Relaxed structures from a DFT study of SiOC(CH3)(CHC(CH3)(O)) adsorbed on Rh(211)

They can include metastable forms and reference structures, such as a clean host or a free molecule. Learned potentials proposed many of the starting structures, and made any amorphous part.

A slab (C5H7O2Rh72Si), relaxed in rev-vdW-DF2 with the first 36 atoms held:
87
Lattice="10.4379 0 0 -2.0876 10.227 0 0 0 25" pbc="T T F"
Rh 9.394 0.852 6
Rh 7.307 2.557 6
Rh 5.219 4.261 6
Rh 3.131 5.966 6
Rh 1.044 7.67 6
Rh -1.044 9.375 6
Rh 3.479 0 6.778
Rh 1.392 1.704 6.778
Rh -0.696 3.409 6.778
Rh 7.654 5.114 6.778
Rh 5.567 6.818 6.778
Rh 3.479 8.523 6.778
Rh 5.915 0.852 7.556
Rh 3.827 2.557 7.556
Rh 1.74 4.261 7.556
Rh -0.348 5.966 7.556
Rh 8.002 7.67 7.556
Rh 5.915 9.375 7.556
Rh 0 0 8.334
Rh 8.35 1.704 8.334
Rh 6.263 3.409 8.334
Rh 4.175 5.114 8.334
Rh 2.088 6.818 8.334
Rh 0 8.523 8.334
Rh 2.436 0.852 9.112
Rh 0.348 2.557 9.112
Rh 8.698 4.261 9.112
Rh 6.611 5.966 9.112
Rh 4.523 7.67 9.112
Rh 2.436 9.375 9.112
Rh 6.959 0 9.89
Rh 4.871 1.704 9.89
Rh 2.783 3.409 9.89
Rh 0.696 5.114 9.89
Rh -1.392 6.818 9.89
Rh 6.959 8.523 9.89
Rh 9.382 0.84 10.637
Rh 7.3 2.541 10.649
Rh 5.214 4.253 10.642
Rh 3.116 5.951 10.649
Rh 1.035 7.653 10.639
Rh -1.052 9.364 10.652
Rh 9.738 3.381 11.397
Rh 7.643 5.096 11.395
Rh 5.546 6.793 11.402
Rh 3.452 8.51 11.4
Rh 1.36 10.209 11.435
Rh 1.393 1.655 11.458
Rh 5.891 0.863 12.191
Rh 3.812 2.549 12.171
Rh 1.761 4.238 12.199
Rh -0.343 5.965 12.177
Rh 8.002 7.664 12.183
Rh 5.913 9.377 12.176
Rh 10.419 0.032 13.044
Rh 8.344 1.698 13.028
Rh 6.273 3.418 13.004
Rh 4.18 5.108 13.021
Rh 2.084 6.808 13.023
Rh 0.044 8.515 13.051
Rh 0.329 2.583 13.705
Rh 8.681 4.22 13.687
Rh 6.598 5.94 13.698
Rh 4.484 7.639 13.687
Rh 2.469 9.352 13.7
Rh 2.405 0.844 14.06
Rh 4.97 1.729 14.439
Rh 0.648 5.093 14.411
Rh 9.008 6.728 14.445
Rh 6.88 8.456 14.435
Rh 4.868 10.154 14.411
Rh 2.74 3.479 14.461
Si -1.316 9.045 14.922
C 3.275 0.586 16.147
O 3.999 2.917 16.096
C 1.85 0.711 16.183
H 0.112 1.972 16.34
H 1.563 9.801 16.334
C 4.25 1.643 16.412
O -0.912 9.725 16.4
C 1.095 1.842 16.823
H 1.639 2.793 16.796
H 6.145 2.121 17.307
H 5.69 0.387 17.414
C 5.313 1.419 17.455
H 0.91 1.561 17.876
H 4.888 1.59 18.46

A slab (C5H7O2Rh72Si), relaxed in rev-vdW-DF2 with the first 36 atoms held:
87
Lattice="10.4379 0 0 -2.0876 10.227 0 0 0 25" pbc="T T F"
Rh 9.394 0.852 6
Rh 7.307 2.557 6
Rh 5.219 4.261 6
Rh 3.131 5.966 6
Rh 1.044 7.67 6
Rh -1.044 9.375 6
Rh 3.479 0 6.778
Rh 1.392 1.704 6.778
Rh -0.696 3.409 6.778
Rh 7.654 5.114 6.778
Rh 5.567 6.818 6.778
Rh 3.479 8.523 6.778
Rh 5.915 0.852 7.556
Rh 3.827 2.557 7.556
Rh 1.74 4.261 7.556
Rh -0.348 5.966 7.556
Rh 8.002 7.67 7.556
Rh 5.915 9.375 7.556
Rh 0 0 8.334
Rh 8.35 1.704 8.334
Rh 6.263 3.409 8.334
Rh 4.175 5.114 8.334
Rh 2.088 6.818 8.334
Rh 0 8.523 8.334
Rh 2.436 0.852 9.112
Rh 0.348 2.557 9.112
Rh 8.698 4.261 9.112
Rh 6.611 5.966 9.112
Rh 4.523 7.67 9.112
Rh 2.436 9.375 9.112
Rh 6.959 0 9.89
Rh 4.871 1.704 9.89
Rh 2.783 3.409 9.89
Rh 0.696 5.114 9.89
Rh -1.392 6.818 9.89
Rh 6.959 8.523 9.89
Rh 9.38 0.839 10.644
Rh 3.118 5.951 10.647
Rh 1.042 7.652 10.627
Rh -1.053 9.365 10.648
Rh 7.294 2.542 10.663
Rh 5.212 4.248 10.654
Rh 1.381 1.664 11.432
Rh 9.734 3.384 11.398
Rh 7.639 5.095 11.4
Rh 5.547 6.796 11.403
Rh 3.455 8.507 11.401
Rh 1.367 10.211 11.421
Rh 5.903 0.863 12.196
Rh 3.821 2.547 12.182
Rh 1.76 4.243 12.193
Rh -0.343 5.964 12.173
Rh 7.997 7.669 12.185
Rh 5.914 9.379 12.188
Rh 8.339 1.703 13.035
Rh 6.256 3.403 13.045
Rh 4.183 5.114 13.015
Rh 2.089 6.815 13.02
Rh 0.041 8.516 13.008
Rh 10.418 0.031 13.056
Rh 0.333 2.598 13.699
Rh 8.677 4.228 13.691
Rh 6.596 5.959 13.707
Rh 4.513 7.647 13.697
Rh 2.465 9.341 13.695
Rh 2.364 0.892 13.898
Rh 0.648 5.11 14.408
Rh 9.015 6.745 14.439
Rh 4.851 10.168 14.422
Rh 4.805 1.598 14.508
Rh 2.788 3.498 14.462
Rh 6.931 8.491 14.463
Si -1.186 9.053 14.939
C 2.155 0.769 16.02
H 0.153 1.572 16.216
C 3.6 0.95 16.291
O 3.613 3.372 16.322
O -0.371 9.656 16.278
C 4.229 2.227 16.559
H 4.105 0.059 16.675
C 1.146 1.694 16.682
H 1.431 2.75 16.656
H 6.13 3.087 17.061
C 5.441 2.322 17.448
H 5.965 1.36 17.525
H 1.055 1.378 17.738
H 5.122 2.635 18.457

A slab (C5H7O2Rh72Si), relaxed in rev-vdW-DF2 with the first 36 atoms held:
87
Lattice="10.4379 0 0 -2.0876 10.227 0 0 0 25" pbc="T T F"
Rh 9.394 0.852 6
Rh 7.307 2.557 6
Rh 5.219 4.261 6
Rh 3.131 5.966 6
Rh 1.044 7.67 6
Rh -1.044 9.375 6
Rh 3.479 0 6.778
Rh 1.392 1.704 6.778
Rh -0.696 3.409 6.778
Rh 7.654 5.114 6.778
Rh 5.567 6.818 6.778
Rh 3.479 8.523 6.778
Rh 5.915 0.852 7.556
Rh 3.827 2.557 7.556
Rh 1.74 4.261 7.556
Rh -0.348 5.966 7.556
Rh 8.002 7.67 7.556
Rh 5.915 9.375 7.556
Rh 0 0 8.334
Rh 8.35 1.704 8.334
Rh 6.263 3.409 8.334
Rh 4.175 5.114 8.334
Rh 2.088 6.818 8.334
Rh 0 8.523 8.334
Rh 2.436 0.852 9.112
Rh 0.348 2.557 9.112
Rh 8.698 4.261 9.112
Rh 6.611 5.966 9.112
Rh 4.523 7.67 9.112
Rh 2.436 9.375 9.112
Rh 6.959 0 9.89
Rh 4.871 1.704 9.89
Rh 2.783 3.409 9.89
Rh 0.696 5.114 9.89
Rh -1.392 6.818 9.89
Rh 6.959 8.523 9.89
Rh 7.304 2.553 10.641
Rh 5.211 4.247 10.632
Rh 1.031 7.662 10.64
Rh 9.387 0.838 10.652
Rh 3.122 5.957 10.652
Rh -1.053 9.36 10.658
Rh 1.381 1.678 11.4
Rh 9.726 3.389 11.399
Rh 7.631 5.101 11.395
Rh 5.529 6.811 11.43
Rh 3.455 8.497 11.444
Rh 1.39 10.189 11.431
Rh 5.912 0.848 12.156
Rh 3.849 2.541 12.201
Rh 1.741 4.251 12.184
Rh -0.347 5.964 12.178
Rh 7.991 7.677 12.178
Rh 5.885 9.379 12.205
Rh 10.426 0.002 13.037
Rh 8.354 1.71 13.018
Rh 6.268 3.414 13.011
Rh 4.22 5.106 13.026
Rh 2.071 6.834 13.037
Rh -0.011 8.51 13.034
Rh 2.397 0.819 13.671
Rh 0.325 2.542 13.702
Rh 8.661 4.242 13.691
Rh 6.627 5.974 13.707
Rh 4.518 7.688 13.918
Rh 2.399 9.359 13.868
Rh 6.977 0.044 14.421
Rh 4.867 1.729 14.428
Rh 2.735 3.322 14.439
Rh 0.628 5.059 14.445
Rh 9.023 6.768 14.418
Rh 6.982 8.489 14.426
Si 2.911 5.606 14.915
C 2.675 8.582 15.891
C 3.895 7.719 15.964
O 5.707 0.593 16.098
H 1.757 8.028 16.123
C 2.577 9.98 16.167
O 3.484 6.382 16.275
H 0.46 9.958 16.625
H 3.33 1.334 16.811
H 5.857 7.435 16.821
C 3.465 0.25 16.937
H 5.295 9.142 16.857
C 4.983 8.093 16.953
H 3.634 0.041 18.009
H 4.597 7.933 17.977

A slab (C5H7O2Rh72Si), relaxed in rev-vdW-DF2 with the first 36 atoms held:
87
Lattice="10.4379 0 0 -2.0876 10.227 0 0 0 25" pbc="T T F"
Rh 9.394 0.852 6
Rh 7.307 2.557 6
Rh 5.219 4.261 6
Rh 3.131 5.966 6
Rh 1.044 7.67 6
Rh -1.044 9.375 6
Rh 3.479 0 6.778
Rh 1.392 1.704 6.778
Rh -0.696 3.409 6.778
Rh 7.654 5.114 6.778
Rh 5.567 6.818 6.778
Rh 3.479 8.523 6.778
Rh 5.915 0.852 7.556
Rh 3.827 2.557 7.556
Rh 1.74 4.261 7.556
Rh -0.348 5.966 7.556
Rh 8.002 7.67 7.556
Rh 5.915 9.375 7.556
Rh 0 0 8.334
Rh 8.35 1.704 8.334
Rh 6.263 3.409 8.334
Rh 4.175 5.114 8.334
Rh 2.088 6.818 8.334
Rh 0 8.523 8.334
Rh 2.436 0.852 9.112
Rh 0.348 2.557 9.112
Rh 8.698 4.261 9.112
Rh 6.611 5.966 9.112
Rh 4.523 7.67 9.112
Rh 2.436 9.375 9.112
Rh 6.959 0 9.89
Rh 4.871 1.704 9.89
Rh 2.783 3.409 9.89
Rh 0.696 5.114 9.89
Rh -1.392 6.818 9.89
Rh 6.959 8.523 9.89
Rh 9.381 0.849 10.629
Rh 5.212 4.254 10.65
Rh 1.032 7.653 10.647
Rh -1.052 9.362 10.648
Rh 7.299 2.547 10.653
Rh 3.126 5.955 10.656
Rh 1.378 1.677 11.427
Rh 9.743 3.375 11.428
Rh 7.645 5.09 11.402
Rh 5.557 6.807 11.389
Rh 3.457 8.505 11.393
Rh 1.354 10.212 11.432
Rh 5.913 0.853 12.168
Rh 3.817 2.553 12.171
Rh 1.747 4.261 12.181
Rh -0.329 5.956 12.212
Rh 8.008 7.658 12.186
Rh 5.917 9.375 12.172
Rh 10.407 0.034 13.007
Rh 8.338 1.699 13.021
Rh 6.254 3.411 13.033
Rh 4.174 5.118 13.034
Rh 2.078 6.796 13.038
Rh 0.039 8.509 13.051
Rh 8.655 4.249 13.681
Rh 6.584 5.955 13.702
Rh 4.488 7.641 13.687
Rh 2.46 9.361 13.698
Rh 0.321 2.567 13.8
Rh 2.452 0.812 13.889
Rh 4.906 1.659 14.408
Rh 2.821 3.381 14.419
Rh 6.891 8.482 14.437
Rh 4.852 10.171 14.41
Rh 0.635 5.09 14.471
Rh 8.99 6.795 14.462
Si -1.303 9.153 14.926
C 2.119 0.829 16.009
C 1.673 2.231 15.961
C 0.327 2.808 16.053
O 0.301 4.137 16.212
H 9.485 1.056 16.287
O -0.933 10.056 16.297
H 8.663 2.646 16.409
H 2.437 2.943 16.396
H 4.156 1.317 16.645
C 9.579 2.087 16.645
H 1.684 9.789 16.604
C 3.366 0.559 16.826
H 9.698 2.062 17.744
H 3.109 0.6 17.901
